Relaxed structures from a DFT study of O on C's site at the antiphase boundary on (110) in SiC (F-43m)

They can include metastable forms and reference structures, such as a clean host or a free molecule. Learned potentials proposed many of the starting structures, and made any amorphous part.

A guest at one site (C175OSi176), relaxed in r2SCAN:
352
Lattice="6.1609 -8.7129 0 6.1609 8.7129 0 0 0 34.0665" pbc="T T T"
Si 4.616 -6.339 0.648
Si 7.706 -6.339 0.648
C 6.161 -5.253 0.649
Si 1.541 -1.981 0.665
Si 4.632 -1.982 0.663
Si 7.69 -1.982 0.663
Si 10.78 -1.981 0.665
C 3.086 -0.895 0.676
C 6.161 -0.885 0.677
C 9.235 -0.895 0.676
Si 4.623 2.381 0.664
Si 7.698 2.381 0.664
C 3.079 3.471 0.672
C 6.161 3.473 0.673
C 9.243 3.471 0.672
C 6.161 7.821 0.67
Si 6.161 -4.136 2.125
Si 6.161 -8.52 2.209
Si 3.079 -4.146 2.216
Si 9.243 -4.146 2.216
C 4.635 -3.082 2.214
C 7.687 -3.082 2.214
Si 3.089 0.202 2.217
Si 6.161 0.212 2.218
Si 9.233 0.202 2.217
C 1.539 1.286 2.184
C 4.619 1.298 2.2
C 7.702 1.298 2.2
C 10.783 1.286 2.184
Si 6.161 4.564 2.217
C 4.618 5.651 2.203
C 7.704 5.651 2.203
O 6.161 -5.389 3.506
Si 4.576 -6.375 3.699
Si 7.746 -6.375 3.699
Si 1.544 -1.974 3.739
Si 4.62 -1.967 3.737
Si 7.702 -1.967 3.737
Si 10.777 -1.974 3.739
Si 4.613 2.383 3.734
Si 7.709 2.383 3.734
C 3.079 -0.878 3.77
C 6.161 -0.88 3.774
C 9.243 -0.878 3.77
C 3.049 3.48 3.766
C 6.161 3.476 3.771
C 9.273 3.48 3.766
C 6.161 7.83 3.771
C 4.592 -3.038 5.245
C 7.729 -3.038 5.245
C 1.511 1.332 5.236
C 4.616 1.307 5.247
C 7.706 1.307 5.247
C 10.81 1.332 5.235
Si 6.161 -8.496 5.33
Si 3.081 -4.134 5.326
Si 9.241 -4.134 5.326
Si 3.077 0.232 5.319
Si 6.161 0.231 5.332
Si 9.244 0.232 5.319
Si 6.161 4.573 5.332
C 4.62 5.652 5.25
C 7.702 5.652 5.25
Si 6.161 -3.86 5.731
Si 4.624 -6.327 6.786
Si 7.697 -6.326 6.786
Si 1.542 -1.977 6.779
Si 4.626 -1.965 6.798
Si 7.695 -1.965 6.798
Si 10.779 -1.977 6.779
Si 4.619 2.379 6.781
Si 7.702 2.379 6.781
C 3.073 -0.866 6.91
C 6.161 -0.851 6.906
C 9.249 -0.866 6.91
C 3.076 3.475 6.904
C 6.161 3.474 6.908
C 9.245 3.475 6.904
C 6.161 7.833 6.904
C 6.161 -5.23 6.984
C 3.079 -0.195 8.402
C 6.161 -0.188 8.401
C 9.243 -0.195 8.402
C 3.077 4.155 8.397
C 6.161 4.16 8.396
C 9.245 4.155 8.397
C 6.161 8.516 8.394
C 6.161 -4.566 8.475
Si 4.624 -3.461 8.545
Si 7.698 -3.461 8.545
Si 1.541 0.897 8.529
Si 4.617 0.9 8.53
Si 7.704 0.9 8.53
Si 10.781 0.897 8.529
Si 4.617 5.252 8.526
Si 7.705 5.252 8.526
Si 6.161 -5.673 10.021
Si 3.08 -1.3 9.979
Si 6.161 -1.299 9.985
Si 9.242 -1.3 9.979
Si 3.078 3.052 9.978
Si 6.161 3.057 9.98
Si 9.244 3.052 9.978
Si 6.161 7.41 9.978
C 4.621 -2.378 10.062
C 7.701 -2.378 10.062
C 1.541 1.967 10.06
C 4.621 1.976 10.055
C 7.701 1.976 10.055
C 10.781 1.967 10.06
C 4.62 6.33 10.052
C 7.702 6.33 10.051
C 3.081 -0.207 11.534
C 6.161 -0.203 11.534
C 9.24 -0.207 11.534
C 3.079 4.151 11.53
C 6.161 4.152 11.531
C 9.243 4.151 11.53
C 6.161 8.504 11.531
C 6.161 -4.563 11.552
Si 4.622 -3.474 11.573
Si 7.699 -3.474 11.573
Si 1.541 0.877 11.571
Si 4.62 0.882 11.568
Si 7.701 0.882 11.568
Si 10.781 0.877 11.571
Si 4.62 5.238 11.566
Si 7.702 5.238 11.566
Si 6.161 -5.657 13.093
C 4.621 -2.387 13.105
C 7.701 -2.387 13.105
Si 3.081 -1.3 13.085
Si 6.161 -1.299 13.085
Si 9.24 -1.3 13.085
C 1.54 1.968 13.103
C 4.62 1.971 13.101
C 7.701 1.971 13.101
C 10.781 1.968 13.103
Si 3.08 3.057 13.083
Si 6.161 3.058 13.082
Si 9.242 3.057 13.083
C 4.62 6.325 13.1
C 7.702 6.325 13.1
Si 6.161 7.412 13.083
C 6.161 -4.565 14.635
Si 4.621 -3.476 14.637
Si 7.701 -3.476 14.637
C 3.081 -0.208 14.628
C 6.161 -0.208 14.628
C 9.241 -0.208 14.628
Si 1.541 0.88 14.635
Si 4.62 0.882 14.634
Si 7.701 0.882 14.634
Si 10.781 0.88 14.635
C 3.08 4.148 14.628
C 6.161 4.148 14.627
C 9.242 4.148 14.628
Si 4.62 5.237 14.633
Si 7.702 5.237 14.633
C 6.161 8.504 14.627
Si 6.161 -5.656 16.174
C 4.621 -2.387 16.173
C 7.701 -2.387 16.173
Si 3.081 -1.299 16.171
Si 6.161 -1.298 16.171
Si 9.241 -1.299 16.171
C 1.54 1.968 16.172
C 4.621 1.969 16.171
C 7.701 1.969 16.171
C 10.782 1.968 16.172
Si 3.08 3.057 16.17
Si 6.161 3.058 16.17
Si 9.241 3.057 16.17
C 4.62 6.325 16.171
C 7.701 6.325 16.171
Si 6.161 7.414 16.17
C 6.161 -4.565 17.717
Si 4.621 -3.476 17.708
Si 7.701 -3.476 17.708
C 3.08 -0.209 17.715
C 6.161 -0.208 17.715
C 9.241 -0.209 17.715
Si 1.54 0.88 17.707
Si 4.621 0.881 17.707
Si 7.701 0.881 17.707
Si 10.781 0.88 17.707
C 3.08 4.148 17.714
C 6.161 4.148 17.714
C 9.241 4.148 17.714
Si 4.62 5.237 17.706
Si 7.701 5.237 17.706
C 6.161 8.504 17.714
C 4.621 -2.388 19.242
C 7.701 -2.388 19.242
C 1.54 1.968 19.241
C 4.62 1.968 19.241
C 7.701 1.968 19.241
C 10.781 1.968 19.241
C 4.62 6.325 19.241
C 7.701 6.325 19.241
Si 6.161 -5.657 19.258
Si 3.08 -1.3 19.257
Si 6.161 -1.3 19.257
Si 9.241 -1.3 19.257
Si 3.08 3.056 19.257
Si 6.161 3.056 19.256
Si 9.241 3.056 19.257
Si 6.161 7.412 19.256
C 6.161 -4.564 20.81
Si 4.621 -3.477 20.773
Si 7.701 -3.477 20.773
C 3.08 -0.208 20.809
C 6.161 -0.207 20.809
C 9.241 -0.208 20.809
Si 1.54 0.879 20.773
Si 4.62 0.879 20.773
Si 7.701 0.879 20.773
Si 10.781 0.879 20.773
C 3.08 4.149 20.809
C 6.161 4.149 20.809
C 9.241 4.149 20.809
Si 4.62 5.236 20.772
Si 7.701 5.236 20.772
C 6.161 8.505 20.809
C 4.621 -2.386 22.286
C 7.701 -2.386 22.286
C 1.54 1.97 22.286
C 4.62 1.971 22.286
C 7.701 1.971 22.286
C 10.781 1.97 22.286
C 4.62 6.327 22.286
C 7.701 6.327 22.286
Si 6.161 -5.661 22.36
Si 3.08 -1.304 22.36
Si 6.161 -1.304 22.36
Si 9.241 -1.304 22.36
Si 3.08 3.052 22.359
Si 6.161 3.052 22.359
Si 9.241 3.052 22.359
Si 6.161 7.408 22.359
Si 4.621 -3.468 23.809
Si 7.701 -3.468 23.809
Si 1.54 0.888 23.809
Si 4.62 0.889 23.809
Si 7.701 0.889 23.809
Si 10.781 0.888 23.809
Si 4.62 5.245 23.809
Si 7.701 5.245 23.809
C 6.161 -4.561 23.94
C 3.08 -0.205 23.94
C 6.161 -0.205 23.94
C 9.241 -0.205 23.94
C 3.08 4.152 23.94
C 6.161 4.152 23.94
C 9.241 4.152 23.94
C 6.161 8.508 23.94
C 6.161 -5.249 25.424
C 3.08 -0.893 25.425
C 6.161 -0.893 25.425
C 9.241 -0.893 25.425
C 3.08 3.464 25.425
C 6.161 3.464 25.425
C 9.241 3.464 25.425
C 6.161 7.82 25.425
Si 4.62 -6.343 25.554
Si 7.701 -6.343 25.554
Si 1.54 -1.986 25.554
Si 4.621 -1.986 25.554
Si 7.701 -1.986 25.554
Si 10.781 -1.986 25.554
Si 4.62 2.37 25.555
Si 7.701 2.37 25.555
Si 6.161 -8.506 27.003
Si 3.08 -4.15 27.004
Si 6.161 -4.15 27.002
Si 9.241 -4.15 27.004
Si 3.08 0.207 27.004
Si 6.161 0.207 27.004
Si 9.241 0.207 27.004
Si 6.161 4.563 27.004
C 4.621 -3.068 27.079
C 7.701 -3.068 27.079
C 1.54 1.288 27.078
C 4.62 1.288 27.079
C 7.701 1.288 27.079
C 10.781 1.288 27.078
C 4.62 5.645 27.079
C 7.701 5.645 27.079
Si 4.621 -6.333 28.589
Si 7.701 -6.333 28.589
C 6.161 -5.247 28.553
Si 1.54 -1.977 28.591
Si 4.621 -1.977 28.591
Si 7.701 -1.977 28.59
Si 10.781 -1.977 28.591
C 3.081 -0.89 28.556
C 6.161 -0.89 28.556
C 9.241 -0.89 28.556
Si 4.621 2.38 28.591
Si 7.701 2.38 28.591
C 3.08 3.466 28.556
C 6.161 3.467 28.556
C 9.241 3.466 28.556
C 6.161 7.822 28.555
Si 6.161 -8.511 30.105
Si 3.08 -4.153 30.107
Si 6.161 -4.154 30.102
Si 9.241 -4.153 30.107
C 4.621 -3.066 30.124
C 7.7 -3.066 30.124
Si 3.081 0.203 30.106
Si 6.161 0.203 30.107
Si 9.241 0.203 30.106
C 1.54 1.289 30.122
C 4.621 1.291 30.125
C 7.701 1.291 30.125
C 10.781 1.289 30.122
Si 6.161 4.559 30.107
C 4.62 5.647 30.124
C 7.701 5.647 30.124
C 6.161 -5.248 31.644
Si 4.618 -6.336 31.652
Si 7.703 -6.336 31.652
Si 1.541 -1.978 31.657
Si 4.62 -1.977 31.655
Si 7.701 -1.977 31.655
Si 10.781 -1.978 31.657
C 3.081 -0.889 31.65
C 6.161 -0.888 31.653
C 9.24 -0.889 31.65
Si 4.62 2.379 31.657
Si 7.701 2.379 31.657
C 3.08 3.468 31.651
C 6.161 3.468 31.652
C 9.241 3.468 31.651
C 6.161 7.824 31.65
Si 6.161 -8.514 33.193
Si 3.079 -4.154 33.191
Si 6.161 -4.152 33.177
Si 9.242 -4.154 33.191
C 4.621 -3.067 33.194
C 7.7 -3.067 33.194
Si 3.085 0.198 33.193
Si 6.161 0.204 33.197
Si 9.237 0.198 33.193
C 1.542 1.285 33.19
C 4.62 1.291 33.196
C 7.701 1.291 33.196
C 10.779 1.285 33.19
Si 6.161 4.56 33.195
C 4.62 5.647 33.195
C 7.702 5.647 33.195

A guest at one site (C175OSi176), relaxed in r2SCAN:
352
Lattice="6.1609 -8.7129 0 6.1609 8.7129 0 0 0 34.0665" pbc="T T T"
Si 7.701 -6.101 0.365
Si 4.617 -6.322 0.669
C 6.132 -5.211 0.673
Si 1.54 -1.972 0.668
Si 4.622 -1.961 0.677
Si 7.701 -1.961 0.663
Si 10.78 -1.961 0.677
C 3.062 -0.861 0.692
C 6.159 -0.876 0.677
C 9.244 -0.876 0.677
Si 4.624 2.391 0.669
Si 7.701 2.387 0.664
C 3.11 3.502 0.673
C 6.161 3.475 0.678
C 9.241 3.475 0.678
C 6.179 7.852 0.692
Si 6.1 -8.569 2.25
Si 3.085 -4.155 2.22
Si 6.156 -4.146 2.219
Si 9.246 -4.146 2.219
C 4.62 -3.06 2.206
C 7.701 -3.062 2.201
Si 3.141 0.144 2.25
Si 6.154 0.2 2.22
Si 9.248 0.2 2.221
C 4.592 1.299 2.207
C 7.701 1.296 2.205
C 10.81 1.299 2.207
Si 6.156 4.558 2.22
C 4.622 5.653 2.206
C 7.701 5.65 2.207
O 1.54 1.153 2.404
Si 4.618 -6.329 3.737
Si 1.54 -1.99 3.748
Si 4.629 -1.98 3.737
Si 7.701 -1.972 3.737
Si 10.773 -1.98 3.737
Si 4.623 2.384 3.737
Si 7.701 2.38 3.74
Si 7.701 -6.315 3.813
C 6.172 -5.264 3.756
C 3.078 -0.897 3.79
C 6.16 -0.886 3.776
C 9.242 -0.886 3.776
C 3.069 3.448 3.756
C 6.159 3.467 3.774
C 9.243 3.467 3.774
C 6.164 7.816 3.79
C 4.626 -3.077 5.249
C 7.701 -3.068 5.248
C 4.615 5.636 5.249
Si 6.157 -8.514 5.342
Si 3.081 -4.156 5.329
Si 6.171 -4.157 5.327
Si 9.231 -4.157 5.327
Si 3.084 0.199 5.342
Si 6.164 0.207 5.329
Si 9.239 0.207 5.329
C 1.54 1.275 5.263
C 4.619 1.288 5.251
C 7.701 1.29 5.253
C 10.784 1.288 5.251
Si 6.16 4.557 5.329
C 7.701 5.638 5.257
Si 4.62 -6.347 6.78
Si 7.701 -6.345 6.786
Si 1.54 -1.991 6.779
Si 4.625 -1.994 6.778
Si 7.701 -1.988 6.776
Si 10.777 -1.994 6.778
Si 4.622 2.366 6.78
Si 7.701 2.369 6.778
C 6.162 -5.255 6.907
C 3.082 -0.9 6.912
C 6.161 -0.895 6.907
C 9.241 -0.895 6.907
C 3.08 3.458 6.907
C 6.16 3.461 6.909
C 9.242 3.461 6.909
C 6.159 7.813 6.912
C 6.161 -4.565 8.393
C 3.082 -0.211 8.396
C 6.161 -0.208 8.394
C 9.241 -0.208 8.394
C 3.08 4.148 8.393
C 6.16 4.149 8.395
C 9.242 4.149 8.395
C 6.16 8.502 8.396
Si 4.621 -3.472 8.526
Si 7.701 -3.469 8.524
Si 1.54 0.882 8.529
Si 4.621 0.885 8.526
Si 7.701 0.887 8.525
Si 10.782 0.885 8.526
Si 4.62 5.241 8.526
Si 7.701 5.242 8.527
Si 6.161 -5.664 9.975
C 4.622 -2.389 10.048
C 7.701 -2.389 10.048
Si 3.081 -1.308 9.977
Si 6.161 -1.307 9.975
Si 9.241 -1.307 9.975
C 1.54 1.967 10.049
C 4.621 1.968 10.048
C 7.701 1.968 10.048
C 10.782 1.968 10.048
Si 3.08 3.049 9.975
Si 6.161 3.05 9.976
Si 9.241 3.05 9.976
C 4.62 6.324 10.048
C 7.701 6.324 10.05
Si 6.161 7.405 9.977
C 6.161 -4.566 11.526
C 3.081 -0.21 11.526
C 6.161 -0.209 11.526
C 9.241 -0.209 11.526
C 3.08 4.147 11.526
C 6.161 4.147 11.526
C 9.242 4.147 11.526
C 6.161 8.503 11.526
Si 4.621 -3.479 11.563
Si 7.701 -3.479 11.563
Si 1.54 0.877 11.564
Si 4.621 0.877 11.563
Si 7.701 0.878 11.563
Si 10.782 0.877 11.563
Si 4.62 5.233 11.563
Si 7.701 5.233 11.564
Si 6.161 -5.658 13.08
C 4.621 -2.389 13.095
C 7.701 -2.389 13.094
Si 3.081 -1.301 13.08
Si 6.161 -1.301 13.079
Si 9.241 -1.301 13.079
C 1.54 1.967 13.095
C 4.621 1.967 13.095
C 7.701 1.967 13.095
C 10.782 1.967 13.095
Si 3.08 3.055 13.08
Si 6.161 3.055 13.08
Si 9.241 3.055 13.08
C 4.621 6.324 13.095
C 7.701 6.324 13.095
Si 6.161 7.411 13.08
C 6.161 -4.565 14.622
Si 4.621 -3.476 14.63
Si 7.701 -3.476 14.63
C 3.081 -0.209 14.622
C 6.161 -0.209 14.622
C 9.241 -0.209 14.622
Si 1.54 0.88 14.63
Si 4.621 0.881 14.63
Si 7.701 0.881 14.63
Si 10.782 0.881 14.63
C 3.08 4.148 14.622
C 6.161 4.148 14.622
C 9.241 4.148 14.622
Si 4.621 5.237 14.63
Si 7.701 5.237 14.63
C 6.161 8.504 14.622
Si 6.161 -5.654 16.167
C 4.621 -2.386 16.166
C 7.701 -2.386 16.165
Si 3.081 -1.298 16.167
Si 6.161 -1.298 16.167
Si 9.241 -1.298 16.167
C 1.54 1.97 16.166
C 4.621 1.97 16.166
C 7.701 1.97 16.166
C 10.782 1.97 16.166
Si 3.08 3.059 16.167
Si 6.161 3.059 16.167
Si 9.241 3.059 16.167
C 4.621 6.326 16.166
C 7.701 6.326 16.166
Si 6.161 7.415 16.167
C 6.161 -4.563 17.709
Si 4.621 -3.473 17.704
Si 7.701 -3.473 17.704
C 3.08 -0.206 17.71
C 6.161 -0.206 17.709
C 9.241 -0.206 17.709
Si 1.54 0.883 17.704
Si 4.621 0.883 17.704
Si 7.701 0.883 17.704
Si 10.782 0.883 17.704
C 3.08 4.15 17.709
C 6.161 4.15 17.71
C 9.241 4.15 17.71
Si 4.621 5.24 17.704
Si 7.701 5.24 17.704
C 6.161 8.507 17.71
C 4.621 -2.384 19.237
C 7.701 -2.384 19.236
C 1.54 1.972 19.236
C 4.621 1.972 19.237
C 7.701 1.973 19.237
C 10.782 1.972 19.237
C 4.621 6.329 19.237
C 7.701 6.329 19.237
Si 6.161 -5.653 19.254
Si 3.081 -1.296 19.255
Si 6.161 -1.296 19.254
Si 9.241 -1.296 19.254
Si 3.08 3.06 19.254
Si 6.161 3.06 19.255
Si 9.241 3.06 19.255
Si 6.161 7.417 19.255
C 6.161 -4.558 20.805
Si 4.621 -3.471 20.771
Si 7.701 -3.471 20.771
C 3.08 -0.202 20.805
C 6.161 -0.202 20.805
C 9.241 -0.202 20.805
Si 1.54 0.885 20.77
Si 4.621 0.885 20.771
Si 7.701 0.885 20.771
Si 10.782 0.885 20.771
C 3.081 4.155 20.805
C 6.161 4.154 20.806
C 9.241 4.154 20.806
Si 4.621 5.241 20.771
Si 7.701 5.241 20.771
C 6.161 8.511 20.805
C 4.621 -2.379 22.283
C 7.701 -2.378 22.282
C 1.54 1.978 22.282
C 4.621 1.978 22.283
C 7.701 1.978 22.283
C 10.782 1.978 22.283
C 4.621 6.334 22.283
C 7.701 6.334 22.283
Si 6.161 -5.653 22.358
Si 3.08 -1.297 22.359
Si 6.161 -1.297 22.358
Si 9.241 -1.297 22.358
Si 3.08 3.059 22.358
Si 6.161 3.059 22.359
Si 9.241 3.059 22.359
Si 6.161 7.416 22.359
Si 4.621 -3.458 23.809
Si 7.701 -3.458 23.808
Si 1.54 0.898 23.808
Si 4.621 0.898 23.809
Si 7.701 0.898 23.809
Si 10.782 0.898 23.809
Si 4.621 5.255 23.809
Si 7.701 5.254 23.809
C 6.161 -4.552 23.937
C 3.08 -0.196 23.938
C 6.161 -0.196 23.937
C 9.242 -0.196 23.937
C 3.081 4.161 23.937
C 6.161 4.161 23.938
C 9.242 4.161 23.938
C 6.161 8.517 23.938
C 6.161 -5.237 25.423
C 3.08 -0.882 25.424
C 6.161 -0.881 25.424
C 9.242 -0.881 25.424
C 3.081 3.475 25.423
C 6.161 3.475 25.425
C 9.241 3.475 25.425
C 6.161 7.831 25.424
Si 4.621 -6.331 25.555
Si 7.701 -6.33 25.552
Si 1.54 -1.975 25.556
Si 4.62 -1.975 25.555
Si 7.701 -1.974 25.554
Si 10.782 -1.975 25.555
Si 4.621 2.381 25.555
Si 7.701 2.382 25.556
Si 6.162 -8.493 27.005
Si 3.08 -4.136 27.006
Si 6.161 -4.135 27.003
Si 9.241 -4.135 27.003
Si 3.079 0.22 27.005
Si 6.161 0.22 27.005
Si 9.241 0.22 27.005
Si 6.161 4.577 27.006
C 4.62 -3.054 27.079
C 7.701 -3.054 27.078
C 1.54 1.302 27.074
C 4.62 1.302 27.08
C 7.701 1.302 27.08
C 10.782 1.302 27.08
C 4.621 5.659 27.079
C 7.701 5.658 27.081
Si 4.621 -6.318 28.593
Si 7.701 -6.317 28.585
C 6.161 -5.23 28.553
Si 1.54 -1.962 28.594
Si 4.62 -1.96 28.593
Si 7.701 -1.962 28.591
Si 10.783 -1.96 28.593
C 3.079 -0.875 28.558
C 6.161 -0.875 28.556
C 9.241 -0.875 28.556
Si 4.62 2.395 28.593
Si 7.701 2.394 28.593
C 3.08 3.482 28.553
C 6.161 3.481 28.558
C 9.241 3.481 28.558
C 6.162 7.838 28.558
Si 6.161 -8.492 30.107
Si 3.081 -4.139 30.11
Si 6.157 -4.136 30.102
Si 9.246 -4.136 30.102
C 4.619 -3.048 30.125
C 7.701 -3.05 30.125
Si 3.08 0.221 30.107
Si 6.159 0.218 30.107
Si 9.243 0.218 30.107
C 1.54 1.31 30.117
C 4.621 1.306 30.126
C 7.701 1.306 30.127
C 10.782 1.306 30.126
Si 6.16 4.574 30.11
C 4.623 5.664 30.125
C 7.701 5.662 30.13
Si 7.701 -6.301 31.646
C 6.153 -5.226 31.645
C 3.088 3.487 31.645
Si 4.619 -6.318 31.655
Si 1.54 -1.96 31.666
Si 4.618 -1.957 31.654
Si 7.701 -1.954 31.657
Si 10.785 -1.957 31.654
C 3.079 -0.87 31.655
C 6.159 -0.872 31.652
C 9.244 -0.872 31.652
Si 4.623 2.395 31.655
Si 7.701 2.394 31.662
C 6.162 3.482 31.656
C 9.241 3.482 31.656
C 6.163 7.843 31.655
Si 6.163 -8.503 33.195
Si 3.079 -4.144 33.198
Si 6.164 -4.128 33.178
Si 9.238 -4.128 33.178
C 4.612 -3.04 33.198
C 7.701 -3.039 33.195
Si 3.079 0.21 33.195
Si 6.163 0.212 33.195
Si 9.239 0.212 33.195
C 1.54 1.286 33.173
C 4.617 1.303 33.201
C 7.701 1.301 33.199
C 10.786 1.303 33.201
Si 6.162 4.569 33.198
C 4.63 5.673 33.198
C 7.701 5.66 33.203
